Relaxed structures: Fm-3m Na2Se(110) on Fd-3m Si(111)

4 cells of Na2Se(110) on 10 of Si(111), with [001] along [1-21]; the film is strained by +0.8% and −1.2% in the plane and +0.2% along its normal. The learned potential PET-MAD placed the film on the substrate, for up to three pairs of terminations. DFT then relaxed up to 6 Å on each side of the interface, with the rest of the substrate held and the rest of the film rigid, and the same atoms of each slab alone.

The interface (10 H, 64 Na, 32 Se and 160 Si atoms), relaxed in r2SCAN+rVV10:
266
Lattice="0 6.6516 0 -19.2015 0 0 0 0 57.6" pbc="T T F"
H -19.19 0.006 7.214
H -15.35 0.006 7.214
H -11.509 0.006 7.214
H -7.669 0.006 7.214
H -3.829 0.006 7.214
H -17.27 3.332 7.214
H -13.429 3.332 7.214
H -9.589 3.332 7.214
H -5.749 3.332 7.214
H -1.909 3.332 7.214
Si -19.193 0.004 8.708
Si -15.352 0.004 8.708
Si -11.512 0.004 8.708
Si -7.672 0.004 8.708
Si -3.832 0.004 8.708
Si -17.273 3.33 8.708
Si -13.432 3.33 8.708
Si -9.592 3.33 8.708
Si -5.752 3.33 8.708
Si -1.911 3.33 8.708
Si -17.274 1.111 9.464
Si -13.433 1.111 9.464
Si -9.593 1.111 9.464
Si -5.753 1.111 9.464
Si -1.913 1.111 9.464
Si -19.194 4.437 9.464
Si -15.354 4.437 9.464
Si -11.513 4.437 9.464
Si -7.673 4.437 9.464
Si -3.833 4.437 9.464
Si -17.272 1.112 11.813
Si -13.432 1.112 11.813
Si -9.591 1.112 11.813
Si -5.751 1.112 11.813
Si -1.911 1.112 11.813
Si -19.192 4.438 11.813
Si -15.352 4.438 11.813
Si -11.512 4.438 11.813
Si -7.671 4.438 11.813
Si -3.831 4.438 11.813
Si -19.192 2.22 12.593
Si -15.352 2.22 12.593
Si -11.511 2.22 12.593
Si -7.671 2.22 12.593
Si -3.831 2.22 12.593
Si -17.272 5.546 12.593
Si -13.431 5.546 12.593
Si -9.591 5.546 12.593
Si -5.751 5.546 12.593
Si -1.911 5.546 12.593
Si -15.361 2.217 14.94
Si -11.521 2.217 14.94
Si -7.681 2.217 14.94
Si -3.84 2.217 14.94
Si 0 2.217 14.94
Si -17.281 5.543 14.94
Si -13.441 5.543 14.94
Si -9.601 5.543 14.94
Si -5.76 5.543 14.94
Si -1.92 5.543 14.94
Si -15.361 0 15.724
Si -11.521 0 15.724
Si -7.681 0 15.724
Si -3.84 0 15.724
Si 0 0 15.724
Si -17.281 3.326 15.724
Si -13.441 3.326 15.724
Si -9.601 3.326 15.724
Si -5.76 3.326 15.724
Si -1.92 3.326 15.724
Si -15.361 0 18.075
Si -11.521 0 18.075
Si -7.681 0 18.075
Si -3.84 0 18.075
Si 0 0 18.075
Si -17.281 3.326 18.075
Si -13.441 3.326 18.075
Si -9.601 3.326 18.075
Si -5.76 3.326 18.075
Si -1.92 3.326 18.075
Si -17.281 1.109 18.859
Si -13.441 1.109 18.859
Si -9.601 1.109 18.859
Si -5.76 1.109 18.859
Si -1.92 1.109 18.859
Si -15.361 4.434 18.859
Si -11.521 4.434 18.859
Si -7.681 4.434 18.859
Si -3.84 4.434 18.859
Si 0 4.434 18.859
Si -17.281 1.109 21.211
Si -13.441 1.109 21.211
Si -9.601 1.109 21.211
Si -5.76 1.109 21.211
Si -1.92 1.109 21.211
Si -15.361 4.434 21.211
Si -11.521 4.434 21.211
Si -7.681 4.434 21.211
Si -3.84 4.434 21.211
Si 0 4.434 21.211
Si -15.361 2.217 21.995
Si -11.521 2.217 21.995
Si -7.681 2.217 21.995
Si -3.84 2.217 21.995
Si 0 2.217 21.995
Si -17.281 5.543 21.995
Si -13.441 5.543 21.995
Si -9.601 5.543 21.995
Si -5.76 5.543 21.995
Si -1.92 5.543 21.995
Si -15.361 2.217 24.346
Si -11.521 2.217 24.346
Si -7.681 2.217 24.346
Si -3.84 2.217 24.346
Si 0 2.217 24.346
Si -17.281 5.543 24.346
Si -13.441 5.543 24.346
Si -9.601 5.543 24.346
Si -5.76 5.543 24.346
Si -1.92 5.543 24.346
Si -15.361 0 25.13
Si -11.521 0 25.13
Si -7.681 0 25.13
Si -3.84 0 25.13
Si 0 0 25.13
Si -17.281 3.326 25.13
Si -13.441 3.326 25.13
Si -9.601 3.326 25.13
Si -5.76 3.326 25.13
Si -1.92 3.326 25.13
Si -7.692 0.005 27.529
Si -3.836 0.006 27.529
Si -17.303 3.305 27.469
Si -13.426 3.305 27.468
Si -9.607 3.326 27.485
Si -5.764 3.337 27.485
Si -1.921 3.326 27.485
Si -15.364 6.611 27.463
Si -11.499 6.618 27.478
Si -0.028 6.619 27.479
Si -17.29 1.074 28.174
Si -13.438 1.073 28.172
Si -15.365 4.37 28.218
Si -9.631 1.131 28.319
Si -5.765 1.14 28.318
Si -1.897 1.131 28.319
Si -11.527 4.409 28.291
Si -7.69 4.42 28.291
Si -3.838 4.422 28.29
Si -0.001 4.409 28.291
Si -17.271 1.019 30.518
Si -13.465 1.019 30.514
Si -19.181 4.539 30.641
Si -11.554 4.54 30.642
Si -7.699 4.51 30.64
Si -3.834 4.51 30.64
Si -15.368 4.595 30.603
Si -9.693 1.092 30.708
Si -5.767 1.102 30.705
Si -1.843 1.092 30.709
Si -15.368 2.297 30.797
Si -19.026 2.291 31.368
Si -11.712 2.291 31.367
Si -7.756 2.264 31.412
Si -3.78 2.264 31.412
Si -9.611 5.545 31.535
Si -5.766 5.542 31.492
Si -1.923 5.544 31.535
Si -17.279 5.563 31.594
Si -13.457 5.564 31.593
Na -15.371 0.466 33.41
Na -15.372 3.996 33.54
Se -18.159 2.28 33.656
Se -12.585 2.28 33.654
Na -10.373 0.491 33.789
Na -5.773 0.493 33.838
Na -1.173 0.492 33.791
Se -8.018 2.247 33.814
Se -3.526 2.247 33.814
Na -10.346 4.002 33.804
Na -5.773 3.985 33.834
Na -1.199 4.002 33.805
Na -17.811 0.553 36.059
Na -12.937 0.554 36.059
Na -17.828 3.967 36.083
Na -12.919 3.967 36.084
Se -15.374 5.579 36.068
Na -8.142 0.548 36.215
Na -3.405 0.548 36.216
Na -8.14 3.959 36.217
Na -3.407 3.959 36.217
Se -10.53 5.585 36.229
Se -1.017 5.585 36.229
Se -5.774 5.577 36.256
Na -15.374 0.592 38.542
Na -10.574 0.592 38.542
Na -5.774 0.592 38.542
Na -0.973 0.592 38.542
Se -17.774 2.255 38.542
Se -12.974 2.255 38.542
Se -8.174 2.255 38.542
Se -3.373 2.255 38.542
Na -15.374 3.917 38.542
Na -10.574 3.917 38.542
Na -5.774 3.917 38.542
Na -0.973 3.917 38.542
Na -17.774 0.592 40.93
Na -12.974 0.592 40.93
Na -8.174 0.592 40.93
Na -3.373 0.592 40.93
Na -17.774 3.917 40.93
Na -12.974 3.917 40.93
Na -8.174 3.917 40.93
Na -3.373 3.917 40.93
Se -15.374 5.58 40.93
Se -10.574 5.58 40.93
Se -5.774 5.58 40.93
Se -0.973 5.58 40.93
Na -15.374 0.592 43.317
Na -10.574 0.592 43.317
Na -5.774 0.592 43.317
Na -0.973 0.592 43.317
Se -17.774 2.255 43.317
Se -12.974 2.255 43.317
Se -8.174 2.255 43.317
Se -3.373 2.255 43.317
Na -15.374 3.917 43.317
Na -10.574 3.917 43.317
Na -5.774 3.917 43.317
Na -0.973 3.917 43.317
Na -17.774 0.592 45.704
Na -12.974 0.592 45.704
Na -8.174 0.592 45.704
Na -3.373 0.592 45.704
Na -17.774 3.917 45.704
Na -12.974 3.917 45.704
Na -8.174 3.917 45.704
Na -3.373 3.917 45.704
Se -15.374 5.58 45.704
Se -10.574 5.58 45.704
Se -5.774 5.58 45.704
Se -0.973 5.58 45.704
Na -15.376 0.579 48.076
Na -10.576 0.579 48.076
Na -5.776 0.579 48.076
Na -0.975 0.579 48.076
Na -15.374 3.928 48.072
Na -10.574 3.928 48.072
Na -5.774 3.928 48.072
Na -0.973 3.928 48.072
Se -17.776 2.255 48.153
Se -12.975 2.255 48.153
Se -8.175 2.255 48.153
Se -3.374 2.255 48.153
Na -17.77 0.451 50.401
Na -12.97 0.451 50.401
Na -8.169 0.451 50.401
Na -3.369 0.451 50.401
Na -17.77 4.05 50.409
Na -12.97 4.05 50.409
Na -8.169 4.05 50.409
Na -3.369 4.05 50.409
Se -15.37 5.578 50.414
Se -10.569 5.578 50.414
Se -5.769 5.578 50.414
Se -0.968 5.578 50.414

The strained slab of Fm-3m Na2Se(110) alone (64 Na and 32 Se atoms), relaxed in r2SCAN+rVV10:
96
Lattice="0 6.6516 0 -19.2015 0 0 0 0 30.24" pbc="T T F"
Na -15.375 0.722 6.84
Na -10.577 0.723 6.84
Na -5.776 0.718 6.832
Na -0.974 0.719 6.834
Se -17.774 2.245 6.829
Se -12.975 2.247 6.829
Se -8.174 2.246 6.83
Se -3.374 2.245 6.831
Na -15.377 3.771 6.839
Na -10.575 3.77 6.841
Na -0.975 3.766 6.847
Na -5.774 3.765 6.853
Se -15.38 5.574 9.096
Se -10.581 5.575 9.097
Se -5.779 5.574 9.098
Se -0.978 5.573 9.097
Na -17.78 0.592 9.169
Na -12.978 0.593 9.168
Na -8.177 0.59 9.169
Na -3.378 0.59 9.17
Na -17.778 3.901 9.167
Na -12.981 3.902 9.169
Na -8.182 3.905 9.168
Na -3.377 3.903 9.167
Na -15.381 0.584 11.539
Na -10.581 0.584 11.539
Na -5.78 0.584 11.539
Na -0.98 0.584 11.539
Se -17.781 2.247 11.539
Se -12.981 2.247 11.539
Se -8.18 2.247 11.539
Se -3.38 2.247 11.539
Na -15.381 3.91 11.539
Na -10.581 3.91 11.539
Na -5.78 3.91 11.539
Na -0.98 3.91 11.539
Na -17.781 0.584 13.926
Na -12.981 0.584 13.926
Na -8.18 0.584 13.926
Na -3.38 0.584 13.926
Na -17.781 3.91 13.926
Na -12.981 3.91 13.926
Na -8.18 3.91 13.926
Na -3.38 3.91 13.926
Se -15.381 5.573 13.926
Se -10.581 5.573 13.926
Se -5.78 5.573 13.926
Se -0.98 5.573 13.926
Na -15.381 0.584 16.314
Na -10.581 0.584 16.314
Na -5.78 0.584 16.314
Na -0.98 0.584 16.314
Se -17.781 2.247 16.314
Se -12.981 2.247 16.314
Se -8.18 2.247 16.314
Se -3.38 2.247 16.314
Na -15.381 3.91 16.314
Na -10.581 3.91 16.314
Na -5.78 3.91 16.314
Na -0.98 3.91 16.314
Na -17.781 0.584 18.701
Na -12.981 0.584 18.701
Na -8.18 0.584 18.701
Na -3.38 0.584 18.701
Na -17.781 3.91 18.701
Na -12.981 3.91 18.701
Na -8.18 3.91 18.701
Na -3.38 3.91 18.701
Se -15.381 5.573 18.701
Se -10.581 5.573 18.701
Se -5.78 5.573 18.701
Se -0.98 5.573 18.701
Na -15.383 0.571 21.072
Na -10.583 0.571 21.072
Na -5.782 0.571 21.072
Na -0.982 0.571 21.072
Se -17.782 2.248 21.15
Se -12.982 2.248 21.15
Se -8.181 2.248 21.15
Se -3.381 2.248 21.15
Na -15.381 3.921 21.069
Na -10.581 3.921 21.069
Na -5.78 3.921 21.069
Na -0.98 3.921 21.069
Na -17.777 0.444 23.398
Na -12.976 0.444 23.398
Na -8.176 0.444 23.398
Na -3.376 0.444 23.398
Na -17.777 4.042 23.406
Na -12.977 4.042 23.406
Na -8.176 4.042 23.406
Na -3.376 4.042 23.406
Se -15.376 5.57 23.411
Se -10.576 5.57 23.411
Se -5.775 5.57 23.411
Se -0.975 5.57 23.411
